Relaxed surfaces of Sc13S16 (R-3m)

Miller indices refer to the conventional cell with roughly a = 7.3 Å, c = 36.5 Å. A slab's termination, or an adsorbate's site, needn't be the most stable one. Unless it was free, the lattice is the bulk crystal's, which may come from another functional.

A (0001) slab (16 S and 13 Sc atoms), relaxed in r2SCAN with the first 16 atoms held:
29
Lattice="7.3708 0 0 -3.6854 6.3833 0 0 0 25.5797" pbc="T T F"
Sc 3.685 2.128 10.31
Sc 0 2.159 10.355
Sc -1.815 5.304 10.355
Sc 1.815 5.304 10.355
S 0 0 12.011
S 3.685 0.019 12.003
S 1.859 3.182 12.003
S 5.512 3.182 12.003
Sc 0 2.128 13.557
Sc 3.685 2.128 13.557
Sc -1.843 5.319 13.557
Sc 1.843 5.319 13.557
S 1.859 1.073 15.111
S 5.512 1.073 15.111
S 3.685 4.237 15.111
S 0 4.256 15.103
Sc 0 0 7.886
S 1.86 1.074 8.904
S 5.511 1.074 8.904
S 3.685 4.236 8.904
S 0 4.256 9.018
Sc 0 2.131 16.87
Sc 3.685 2.128 16.908
Sc -1.84 5.318 16.87
Sc 1.84 5.318 16.87
S 0 0 18.089
S -1.838 3.194 18.103
S 1.838 3.194 18.103
S 0 6.378 18.103

A (01-12) slab (32 S and 26 Sc atoms), relaxed in r2SCAN with the first 21 atoms held:
58
Lattice="7.3708 0 0 0 12.9338 0 0 0 26.9826" pbc="T T F"
S 1.876 4.059 11.516
S 5.495 4.059 11.516
Sc 3.685 2.266 11.998
Sc 0 8.733 11.998
Sc 3.685 8.733 11.998
S 1.876 0.474 12.479
S 5.495 0.474 12.479
Sc 3.685 11.747 13.081
Sc 0 11.799 13.066
S 0 6.572 13.478
S 3.685 6.573 13.498
S 1.826 9.854 13.505
S 5.545 9.854 13.505
Sc 1.815 4.654 13.973
Sc 5.556 4.654 13.973
S 3.685 3.028 14.475
S 0 3.094 14.539
Sc 1.843 7.683 15.012
Sc 5.528 7.683 15.012
S 0 12.339 15.548
S 3.685 12.272 15.484
S 0 8.693 7.567
S 3.685 8.699 7.575
Sc 1.844 6.845 8.082
Sc 5.527 6.845 8.082
S 0 5.23 8.416
S 3.685 5.236 8.4
S 0 0.773 8.692
Sc 1.826 9.674 9.061
Sc 5.545 9.674 9.061
S 3.685 1.49 9.576
Sc 1.804 12.899 10.034
Sc 5.567 12.899 10.034
S 3.685 10.934 10.443
S 1.838 7.587 10.537
S 5.533 7.587 10.537
S 0 10.874 10.538
Sc 0 5.63 10.888
Sc 3.685 5.695 10.872
Sc 1.879 10.716 16.054
Sc 5.492 10.716 16.054
S 0 8.828 16.469
S 3.685 8.818 16.476
S 1.874 5.483 16.584
S 5.497 5.483 16.584
Sc 3.685 3.373 16.917
Sc 0 3.591 16.908
Sc 0 0.236 17.865
S 1.752 2.116 17.881
S 5.619 2.116 17.881
Sc 0 6.776 17.97
Sc 3.685 6.786 17.981
S 1.782 11.366 18.587
S 5.588 11.366 18.587
Sc 0 9.588 18.895
Sc 3.685 9.658 18.866
S 1.853 7.839 19.444
S 5.518 7.839 19.444

A (01-15) slab (48 S and 39 Sc atoms), relaxed in r2SCAN with the first 41 atoms held:
87
Lattice="7.3708 0 0 3.6854 16.1975 0 0 0 29.1638" pbc="T T F"
S 3.685 14.568 11.674
S 7.371 14.562 11.694
Sc 1.87 0.329 11.948
Sc 5.501 0.329 11.948
S 3.685 1.987 12.003
S 7.371 2.025 12.087
Sc 3.685 12.005 12.263
Sc 7.371 12.005 12.263
S 3.685 5.787 12.439
S 7.371 5.825 12.524
Sc 1.815 7.483 12.579
Sc 5.556 7.483 12.579
S 7.371 9.448 12.833
S 3.685 9.442 12.852
S 5.545 12.484 14.079
S 9.197 12.484 14.079
Sc 3.685 14.399 14.39
Sc 7.371 14.453 14.396
S 5.495 16.164 14.45
S 9.247 16.164 14.45
Sc 7.371 1.81 14.67
Sc 5.528 9.908 14.67
Sc 9.214 9.908 14.67
S 1.809 3.652 14.89
S 5.562 3.652 14.89
Sc 3.685 5.364 14.944
Sc 7.371 5.418 14.949
S 1.859 7.333 15.261
S 5.512 7.333 15.261
S 3.685 10.369 16.507
S 7.371 10.375 16.488
Sc 5.501 12.333 16.761
Sc 9.241 12.333 16.761
S 3.685 13.992 16.816
S 7.371 14.03 16.901
Sc 3.685 7.812 17.077
Sc 7.371 7.812 17.077
S 3.685 1.632 17.337
S 7.371 1.594 17.253
Sc 1.87 3.291 17.392
Sc 5.501 3.291 17.392
S 3.685 10.05 7.615
S 7.371 10.022 7.64
Sc 7.371 15.942 7.638
Sc 3.685 15.975 7.619
Sc 5.538 11.638 7.94
Sc 9.204 11.638 7.94
S 7.371 13.55 8.005
S 3.685 13.57 8.014
S 1.818 0.556 9.229
S 5.553 0.556 9.229
S 1.926 4.155 9.281
S 5.445 4.155 9.281
Sc 3.685 2.436 9.636
Sc 7.371 2.608 9.698
Sc 5.536 14.121 9.845
Sc 9.206 14.121 9.845
Sc 3.685 5.855 9.968
S 1.905 7.79 10.04
S 5.466 7.79 10.04
Sc 7.371 9.498 10.115
Sc 3.685 9.584 10.109
S 5.534 11.502 10.468
S 9.208 11.502 10.468
S 3.685 5.252 17.675
S 7.371 5.26 17.693
S 5.521 8.308 18.878
S 9.221 8.308 18.878
Sc 7.371 10.251 19.249
Sc 3.685 10.341 19.256
S 5.597 12.049 19.299
S 9.145 12.049 19.299
Sc 7.371 14.069 19.38
Sc 1.841 5.636 19.588
Sc 5.529 5.636 19.588
Sc 7.371 1.173 19.679
Sc 3.685 1.362 19.753
S 1.771 3.077 20.002
S 5.6 3.077 20.002
S 5.624 15.759 20.019
S 9.118 15.759 20.019
S 3.685 6.279 21.269
S 7.371 6.283 21.268
Sc 5.525 8.135 21.424
Sc 9.216 8.135 21.424
S 3.685 9.791 21.694
S 7.371 9.775 21.715

A (0001) slab (32 S and 26 Sc atoms), relaxed in r2SCAN:
58
Lattice="7.3708 0 0 0 12.7667 0 0 0 27.1137" pbc="T T F"
Sc 0 0.02 7.861
S 1.847 1.062 8.94
S 5.523 1.062 8.94
S 0 10.659 8.927
S 0 4.231 9.017
S 3.685 4.216 9.036
S 1.827 7.467 9.026
S 5.544 7.467 9.026
S 3.685 10.664 9.036
Sc 1.847 5.323 10.234
Sc 5.524 5.323 10.234
Sc 3.685 8.512 10.248
Sc 0 8.54 10.305
Sc 3.685 2.103 10.356
Sc 0 2.164 10.382
Sc 1.883 11.687 10.388
Sc 5.488 11.687 10.388
S 3.685 0.019 12.014
S 1.844 3.184 12.009
S 5.527 3.184 12.009
S 0 6.378 12.006
S 3.685 6.39 11.989
S 1.827 9.581 12.011
S 5.544 9.581 12.011
S 0 12.762 12.004
Sc 1.862 5.334 13.543
Sc 5.509 5.334 13.543
Sc 0 2.128 13.557
Sc 3.685 2.128 13.557
Sc 0 8.511 13.557
Sc 3.685 8.511 13.557
Sc 1.862 11.689 13.571
Sc 5.509 11.689 13.571
S 1.844 1.072 15.105
S 5.527 1.072 15.105
S 3.685 4.237 15.099
S 0 4.26 15.11
S 1.827 7.441 15.103
S 5.544 7.441 15.103
S 0 10.645 15.108
S 3.685 10.632 15.125
Sc 0 2.092 16.732
Sc 1.883 5.335 16.725
Sc 5.488 5.335 16.725
Sc 3.685 2.153 16.758
Sc 0 8.482 16.808
Sc 3.685 8.51 16.866
Sc 1.847 11.699 16.88
Sc 5.524 11.699 16.88
S 0 0.024 18.097
S 3.685 0.039 18.078
S 3.685 6.359 18.078
S 1.827 9.556 18.088
S 5.544 9.556 18.088
S 1.847 3.193 18.174
S 5.523 3.193 18.174
S 0 6.363 18.187
Sc 0 4.235 19.253

A (10-14) slab (32 S and 26 Sc atoms), relaxed in r2SCAN with the first 25 atoms held:
58
Lattice="7.3708 0 0 0 14.8867 0 0 0 25.4451" pbc="T T F"
S 1.826 1.878 10.93
S 5.545 1.878 10.93
Sc 0 0 10.953
Sc 3.685 0 10.953
Sc 0 7.443 10.953
S 1.826 13.009 10.976
S 5.545 13.009 10.976
Sc 1.87 4.443 11.728
Sc 5.501 4.443 11.728
S 0 9.896 11.79
S 3.685 9.987 11.774
S 1.809 6.782 12.687
S 5.562 6.782 12.687
Sc 0 12.223 12.809
Sc 3.685 12.241 12.758
Sc 1.843 1.825 13.572
Sc 5.528 1.825 13.572
S 0 3.701 13.561
S 3.685 3.719 13.572
S 0 14.818 13.572
S 3.685 14.835 13.583
Sc 3.685 6.313 14.334
Sc 0 6.295 14.386
S 1.876 11.754 14.456
S 5.495 11.754 14.456
S 1.805 3.057 7.459
Sc 3.68 8.74 8.049
S 3.678 11.231 8.286
S 0.002 11.411 8.35
S 3.699 0.007 8.354
S 7.334 0.085 8.359
Sc 1.783 13.212 8.48
Sc 5.571 13.187 8.491
Sc 0.188 2.608 9.127
Sc 3.461 2.558 9.087
S 1.726 8.131 9.154
S 5.637 8.124 9.152
S 3.705 4.815 10.078
S 7.358 4.956 10.103
Sc 1.839 10.441 10.167
Sc 5.531 10.432 10.166
S 3.688 8.723 14.928
Sc 1.875 14.093 15.46
Sc 5.498 14.095 15.458
S 0.001 8.624 15.634
Sc 0 3.726 16.096
Sc 3.689 3.65 16.053
Sc 3.688 11.063 16.053
S 1.856 1.826 16.212
S 5.517 1.821 16.208
S 1.9 5.553 16.201
S 5.474 5.555 16.204
Sc 2.091 8.055 16.69
Sc 5.282 8.054 16.692
S 3.684 13.391 17.026
S 0 13.674 17.11
Sc 7.369 1.104 17.632
S 3.687 9.383 18.111

A (01-18) slab (48 S and 39 Sc atoms), relaxed in r2SCAN with the first 44 atoms held:
87
Lattice="7.3708 0 0 0 20.9506 0 0 0 28.5782" pbc="T T F"
Sc 1.815 16.888 11.697
Sc 5.556 16.888 11.697
S 1.809 9.143 11.791
S 5.562 9.143 11.791
Sc 0 0.41 12.428
Sc 3.685 0.41 12.428
S 3.685 3.04 12.444
Sc 0 10.885 12.428
S 0 18.742 12.395
S 3.685 18.731 12.413
S 0 3.029 12.461
S 1.809 12.628 13.066
S 5.562 12.628 13.066
Sc 1.815 4.883 13.16
Sc 5.556 4.883 13.16
Sc 0 14.333 13.53
Sc 3.685 14.282 13.512
S 0 6.485 13.595
S 3.685 6.502 13.686
S 1.826 0.459 14.306
S 5.545 0.459 14.306
S 1.859 16.125 14.273
S 5.512 16.125 14.273
Sc 1.843 18.768 14.289
Sc 5.528 18.768 14.289
S 0 10.082 14.893
Sc 3.685 2.251 15.049
S 3.685 10.1 14.984
Sc 0 2.303 15.066
Sc 1.87 11.701 15.418
Sc 5.501 11.701 15.418
S 1.876 3.956 15.512
S 5.495 3.956 15.512
Sc 3.685 5.699 16.15
S 0 13.544 16.134
S 3.685 13.555 16.117
Sc 0 16.174 16.15
Sc 3.685 16.174 16.15
S 0 18.804 16.165
S 3.685 18.794 16.183
S 1.876 7.442 16.787
S 5.495 7.442 16.787
Sc 1.87 20.647 16.882
Sc 5.501 20.647 16.882
S 0 20.569 7.447
S 3.685 20.567 7.456
Sc 1.843 1.095 8.13
Sc 5.528 1.095 8.13
S 0 2.937 8.645
S 3.685 2.951 8.656
Sc 0 5.35 8.83
Sc 3.685 5.383 8.813
S 1.843 17.862 9.389
S 5.528 17.862 9.389
Sc 0 19.434 9.7
Sc 3.685 19.439 9.734
S 1.841 0.375 10.56
S 5.529 0.375 10.56
Sc 1.836 3.05 10.564
Sc 5.535 3.05 10.564
S 1.865 5.739 10.576
S 5.505 5.739 10.576
S 0 15.275 11.259
S 3.685 15.303 11.287
Sc 0 7.498 11.447
Sc 3.685 7.576 11.505
Sc 0 9.08 17.114
Sc 3.685 9.172 17.181
S 3.685 1.324 17.348
S 0 1.396 17.443
S 1.792 10.838 17.888
S 5.579 10.838 17.888
S 1.846 16.199 18.001
S 5.525 16.199 18.001
Sc 1.84 13.43 18.08
Sc 5.53 13.43 18.08
Sc 0 17.982 18.785
Sc 3.685 18.039 18.765
S 1.85 19.716 19.303
S 5.521 19.716 19.303
Sc 0 0.249 19.541
S 0 13.679 19.863
S 3.685 13.676 19.858
Sc 1.849 15.455 20.437
Sc 5.522 15.455 20.437
S 0 16.982 21.107
S 3.685 16.988 21.091

A (02-21) slab (64 S and 52 Sc atoms), relaxed in r2SCAN with the first 45 atoms held:
116
Lattice="7.3708 0 0 -3.6854 24.5198 0 0 0 27.2423" pbc="T T F"
S 1.809 4.096 11.537
S 5.562 4.096 11.537
S 0 16.27 11.549
S 3.685 16.351 11.595
Sc 0 20.732 11.938
Sc 3.685 20.779 11.91
Sc 1.87 8.515 11.957
Sc 5.501 8.515 11.957
Sc 1.843 11.706 12.219
Sc 5.528 11.706 12.219
Sc 0 23.966 12.219
Sc 3.685 23.966 12.219
Sc 0 2.633 12.529
Sc 3.685 2.68 12.501
Sc -1.815 14.897 12.482
Sc 1.815 14.897 12.482
S 0 7.061 12.844
S 3.685 7.142 12.89
S -1.876 19.316 12.902
S 1.876 19.316 12.902
S 1.859 0.902 13.405
S 5.512 0.902 13.405
S 0 13.16 13.433
S 3.685 13.154 13.413
Sc 3.685 17.697 13.809
S 1.826 9.973 14.214
S 5.545 9.973 14.214
S 0 22.235 14.185
S 3.685 22.241 14.205
S 0 3.733 14.729
S -1.876 16.079 14.717
S 1.876 16.079 14.717
S 3.685 3.814 14.775
Sc 0 8.195 15.117
Sc 3.685 8.242 15.09
Sc -1.815 20.497 15.137
Sc 1.815 20.497 15.137
Sc 0 11.429 15.399
Sc 3.685 11.429 15.399
Sc -1.843 23.689 15.399
Sc 1.843 23.689 15.399
Sc 1.815 2.361 15.661
Sc 5.556 2.361 15.661
Sc 3.685 14.616 15.709
Sc 0 14.663 15.681
S 3.685 3.427 7.775
S 1.85 10.456 7.923
S 5.52 10.456 7.923
S 0 22.94 7.897
S 3.685 22.993 7.86
S -1.758 16.289 8.244
S 1.758 16.289 8.244
S 0 4.371 8.438
Sc -1.941 21.368 8.814
Sc 1.941 21.368 8.814
Sc 0 8.879 8.875
Sc 3.685 8.862 8.926
Sc 0 11.796 9.109
Sc 3.685 11.825 9.083
Sc -1.814 24.247 9.129
Sc 1.814 24.247 9.129
Sc 1.88 3.012 9.296
Sc 5.491 3.012 9.296
Sc 0 14.803 9.312
Sc 3.685 15.239 9.418
Sc 0 17.548 9.391
S 0 19.932 9.501
S 3.685 19.771 9.551
S 1.818 7.323 9.667
S 5.553 7.323 9.667
S 0 1.235 10.184
S -1.899 13.351 10.227
S 1.899 13.351 10.227
S 3.685 1.197 10.305
Sc 0 5.716 10.595
S 0 10.226 11.085
S 3.685 10.242 11.068
S -1.839 22.534 11.068
S 1.839 22.534 11.068
S 3.685 19.021 16
S 0 19.091 16.043
S 1.856 6.75 16.075
S 5.515 6.75 16.075
S 0 0.622 16.543
S 3.685 0.631 16.541
S -1.84 12.891 16.534
S 1.84 12.891 16.534
Sc 3.685 5.143 17.05
S 0 9.709 17.344
S 3.685 9.672 17.44
S -1.855 21.961 17.42
S 1.855 21.961 17.42
S 1.869 3.535 17.965
S 5.501 3.535 17.965
S 0 15.702 17.976
S 3.685 15.706 17.988
Sc 1.799 7.869 18.309
Sc 5.572 7.869 18.309
Sc 3.685 19.946 18.359
Sc 0 19.963 18.361
Sc 1.828 11.241 18.478
Sc 5.542 11.241 18.478
Sc 0 23.502 18.471
Sc 3.685 23.516 18.48
Sc 3.685 1.937 18.73
Sc 0 1.968 18.695
Sc -1.844 14.243 18.726
Sc 1.844 14.243 18.726
S 3.685 6.523 19.172
S 1.838 0.354 19.649
S 5.533 0.354 19.649
S 0 12.566 19.671
S 3.685 12.562 19.667
S -1.851 19.353 19.724
S 1.851 19.353 19.724
S 0 7.348 19.792

A (10-11) slab (32 S and 26 Sc atoms), relaxed in r2SCAN with the first 25 atoms held:
58
Lattice="7.3708 0 0 -3.6854 12.3976 0 0 0 28.0034" pbc="T T F"
S 3.685 11.229 11.646
S 0 11.24 11.664
Sc 1.87 3.7 11.881
Sc 5.501 3.7 11.881
Sc 1.843 0.548 12.446
Sc 5.528 0.548 12.446
Sc 0 6.747 12.446
Sc -1.87 9.793 13.012
Sc 1.87 9.793 13.012
S 0 2.253 13.229
S 3.685 2.264 13.246
S 1.809 5.415 13.739
S 5.562 5.415 13.739
S 0 8.616 14.241
S 3.685 8.706 14.265
S -1.826 11.782 14.819
S 1.826 11.782 14.819
Sc 3.685 4.294 15.033
Sc 0 4.256 15.072
Sc 0 1.096 15.591
Sc 3.685 1.096 15.591
Sc 0 10.295 16.148
Sc 3.685 10.333 16.109
S 1.859 2.807 16.363
S 5.512 2.807 16.363
S 1.833 3.678 7.191
S 5.538 3.678 7.191
Sc 3.685 3.345 8.639
Sc 0 3.359 8.642
S -1.848 10.68 8.618
S 1.848 10.68 8.618
Sc 0 12.316 9.383
Sc 3.685 12.295 9.379
Sc 0 9.39 9.918
S 1.829 1.676 10.041
S 5.541 1.676 10.041
Sc 3.685 9.35 9.954
S 3.685 4.82 10.629
S 0 4.902 10.656
S -1.805 8.06 11.098
S 1.805 8.06 11.098
S 0 5.819 17.104
S 3.685 5.873 17.196
S -1.8 9.116 17.423
S 1.8 9.116 17.423
S 0 12.282 17.905
S 3.685 12.261 18.024
Sc 1.783 4.518 18.204
Sc 5.588 4.518 18.204
Sc 3.685 8.038 18.448
Sc 1.865 1.622 18.653
Sc 5.506 1.622 18.653
Sc -1.792 10.774 19.318
Sc 1.792 10.774 19.318
S 0 3.175 19.535
S 3.685 3.197 19.516
S 3.685 9.491 20.415
S 0 10.663 20.897

A (10-14) slab (32 S and 26 Sc atoms), relaxed in r2SCAN with the first 25 atoms held:
58
Lattice="7.3708 0 0 0 14.8867 0 0 0 25.4964" pbc="T T F"
S 1.826 1.878 10.93
S 5.545 1.878 10.93
Sc 0 0 10.953
Sc 3.685 0 10.953
Sc 0 7.443 10.953
S 1.826 13.009 10.976
S 5.545 13.009 10.976
Sc 1.87 4.443 11.728
Sc 5.501 4.443 11.728
S 0 9.896 11.79
S 3.685 9.987 11.774
S 1.809 6.782 12.687
S 5.562 6.782 12.687
Sc 0 12.223 12.809
Sc 3.685 12.241 12.758
Sc 1.843 1.825 13.572
Sc 5.528 1.825 13.572
S 0 3.701 13.561
S 3.685 3.719 13.572
S 0 14.818 13.572
S 3.685 14.835 13.583
Sc 3.685 6.313 14.334
Sc 0 6.295 14.386
S 1.876 11.754 14.456
S 5.495 11.754 14.456
S 1.786 3.075 7.459
Sc 0.013 8.889 7.819
S 3.726 0.093 8.342
S 0.01 11.307 8.286
S 3.682 11.388 8.344
S 7.35 0.039 8.362
Sc 1.906 13.238 8.485
Sc 5.477 13.207 8.495
Sc 0.178 2.587 9.122
Sc 3.45 2.593 9.095
S 5.616 8.131 9.138
S 1.766 8.132 9.153
S 3.702 4.846 10.09
S 7.354 4.946 10.101
Sc 5.463 10.447 10.156
Sc 1.908 10.457 10.157
S 3.688 8.719 14.928
Sc 1.728 14.079 15.498
Sc 5.646 14.08 15.496
S -0.001 8.627 15.634
Sc 3.688 11.049 16.038
Sc 0 3.639 16.06
Sc 3.685 3.683 16.089
S 1.855 1.815 16.196
S 5.516 1.808 16.19
S 1.856 5.54 16.193
S 5.515 5.541 16.197
Sc 2.088 8.05 16.689
Sc 5.283 8.047 16.692
S 3.687 13.456 17.081
S 0.002 13.736 17.108
Sc 3.688 0.953 17.576
S 3.685 9.394 18.099

A (11-23) slab (48 S and 39 Sc atoms), relaxed in r2SCAN with the first 37 atoms held:
87
Lattice="12.7667 0 0 -2.1278 12.7576 0 0 0 27.2304" pbc="T T F"
Sc 4.256 8.499 11.427
Sc 10.639 8.499 11.427
S 3.172 3.598 11.838
S 9.556 3.579 11.902
S -0.019 9.987 11.876
S 6.383 9.979 11.874
Sc 7.431 4.909 12.24
Sc 1.048 4.893 12.293
Sc 4.224 11.565 12.352
Sc 10.639 11.607 12.365
S 4.256 0.039 12.724
S 10.6 0.119 12.748
S -1.073 6.484 12.727
S 5.31 6.474 12.758
Sc 8.511 1.588 13.191
Sc 1.064 7.967 13.191
Sc 7.447 7.967 13.191
S 6.422 3.056 13.634
S 9.584 9.459 13.624
S 0 3.137 13.659
S 3.201 9.449 13.656
Sc 4.256 4.326 14.018
Sc 10.671 4.369 14.03
Sc 1.08 11.04 14.09
Sc 7.463 11.024 14.143
S 2.147 5.947 14.507
S 8.511 5.954 14.509
S -1.045 12.335 14.544
S 5.339 12.354 14.48
Sc 4.256 7.434 14.955
Sc 10.639 7.434 14.955
S 3.172 2.514 15.431
S 9.556 2.534 15.366
S 0 8.914 15.402
S 6.364 8.922 15.404
Sc 1.048 3.844 15.768
Sc 7.431 3.828 15.821
S 2.066 8.207 7.568
S 9.503 4.991 8.166
Sc 4.151 9.348 8.227
S 3.091 4.528 8.391
S 6.15 11.023 8.416
Sc 1.196 6.068 8.82
S 4.069 0.909 8.921
Sc 7.469 5.863 8.975
Sc 4.157 12.534 9.139
S 5.435 7.486 9.201
S -0.95 7.486 9.341
Sc 7.402 9.112 9.734
Sc 2.248 2.568 9.789
Sc 1.086 8.907 9.769
S 0.083 4.092 10.014
S 6.366 4.084 10.126
S 3.135 10.49 10.205
S 9.486 10.483 10.221
Sc 10.651 5.355 10.255
Sc 4.277 5.401 10.419
Sc 7.41 11.938 10.612
Sc 1.049 12.127 10.677
S 1.042 0.574 10.78
S 7.518 0.691 11.005
S 2.169 6.973 11.027
S 8.522 7.016 10.975
Sc 4.239 10.598 15.852
Sc 10.584 10.456 16.024
S 5.368 5.486 16.123
S 11.732 5.413 16.325
S 8.496 11.744 16.31
S 2.094 11.914 16.325
Sc 1.998 0.483 16.575
Sc 1.157 6.833 16.636
Sc 7.412 6.992 16.7
S 3.157 8.45 17.034
S 9.496 8.38 17.125
Sc 10.924 3.241 17.222
S 0.185 2.06 17.386
Sc 4.364 3.537 17.352
Sc 7.392 9.898 17.507
Sc 1.124 10.077 17.704
S 6.649 3.007 17.98
S 2.332 4.962 18.044
S 5.379 11.319 18.02
S -0.961 11.355 18.013
Sc 4.292 6.511 18.141
S 6.274 7.888 18.913
Sc 4.255 9.502 19.097
S 2.043 9.774 19.938

A (0 1 -1 11) slab (64 S and 52 Sc atoms), relaxed in r2SCAN with the first 72 atoms held:
116
Lattice="7.3708 0 0 3.6854 26.4006 0 0 0 30.919" pbc="T T F"
S 1.809 8.216 11.907
S 5.562 8.216 11.907
S 3.685 14.35 12.12
S 7.371 14.363 12.104
Sc 3.685 24.112 12.431
Sc 7.371 24.064 12.407
Sc 3.685 16.951 12.506
Sc 7.371 16.951 12.506
Sc 3.685 9.79 12.581
Sc 7.371 9.839 12.606
S 7.371 19.54 12.908
S 3.685 19.553 12.893
S 5.562 25.686 13.106
S 9.18 25.686 13.106
S 3.685 5.443 13.449
S 7.371 5.438 13.356
S 1.859 11.508 13.594
S 5.512 11.508 13.594
Sc 5.556 21.276 13.861
Sc 9.186 21.276 13.861
Sc 3.685 0.921 13.983
Sc 5.528 14.122 13.983
Sc 9.214 14.122 13.983
Sc 1.87 6.967 14.104
Sc 5.501 6.967 14.104
S 5.545 16.735 14.372
S 9.197 16.735 14.372
S 7.371 22.801 14.517
S 3.685 22.805 14.61
S 1.876 2.557 14.86
S 5.495 2.557 14.86
S 3.685 8.704 15.058
S 7.371 8.69 15.073
Sc 3.685 18.404 15.36
Sc 7.371 18.453 15.384
Sc 7.371 4.131 15.535
Sc 3.685 11.292 15.459
Sc 7.371 11.292 15.459
Sc 3.685 4.18 15.559
S 7.371 13.894 15.846
S 3.685 13.88 15.861
S 5.495 20.027 16.059
S 9.247 20.027 16.059
S 7.371 26.179 16.309
S 3.685 26.184 16.402
S 1.826 5.849 16.547
S 5.545 5.849 16.547
Sc 5.501 15.617 16.815
Sc 9.241 15.617 16.815
Sc 1.843 8.462 16.936
Sc 5.528 8.462 16.936
Sc 3.685 21.663 16.936
Sc 1.815 1.308 17.058
Sc 5.556 1.308 17.058
S 1.859 11.076 17.325
S 5.512 11.076 17.325
S 3.685 17.141 17.47
S 7.371 17.146 17.563
S 5.495 23.298 17.813
S 9.247 23.298 17.813
S 3.685 3.031 18.026
S 7.371 3.044 18.011
Sc 7.371 12.745 18.313
Sc 3.685 12.794 18.338
Sc 3.685 5.633 18.413
Sc 7.371 5.633 18.413
Sc 3.685 24.921 18.512
Sc 7.371 24.872 18.488
S 3.685 8.234 18.799
S 7.371 8.221 18.814
S 5.562 14.368 19.012
S 9.18 14.368 19.012
S 3.685 16.874 7.455
S 7.371 16.869 7.455
Sc 5.529 18.236 8.335
Sc 9.212 18.236 8.335
S 5.524 13.944 8.948
S 9.218 13.944 8.948
S 3.685 19.987 9.126
S 7.371 19.973 9.11
Sc 7.371 15.441 9.532
Sc 3.685 15.453 9.553
Sc 7.371 22.348 9.581
Sc 3.685 22.389 9.573
S 3.685 11.091 10.473
S 7.371 11.106 10.474
S 5.528 17.176 10.645
S 9.213 17.176 10.645
Sc 1.849 12.604 11.03
Sc 5.522 12.604 11.03
Sc 5.537 19.817 11.025
Sc 9.205 19.817 11.025
S 5.508 22.443 11.382
S 9.233 22.443 11.382
S 1.887 0.103 19.413
S 5.484 0.103 19.413
Sc 7.371 15.815 19.522
Sc 1.807 9.946 19.749
Sc 5.564 9.946 19.749
Sc 1.845 2.656 19.941
Sc 5.526 2.656 19.941
S 1.84 5.392 20.249
S 5.531 5.392 20.249
S 7.371 11.501 20.465
S 3.685 11.557 20.565
Sc 3.685 7.044 21.273
Sc 7.371 7.096 21.263
S 3.685 2.638 21.743
S 7.371 2.636 21.737
S 1.83 8.686 22.025
S 5.541 8.686 22.025
Sc 3.685 10.11 22.46
Sc 1.838 4.316 22.558
Sc 5.533 4.316 22.558
S 3.685 5.736 23.439
S 7.371 5.74 23.424
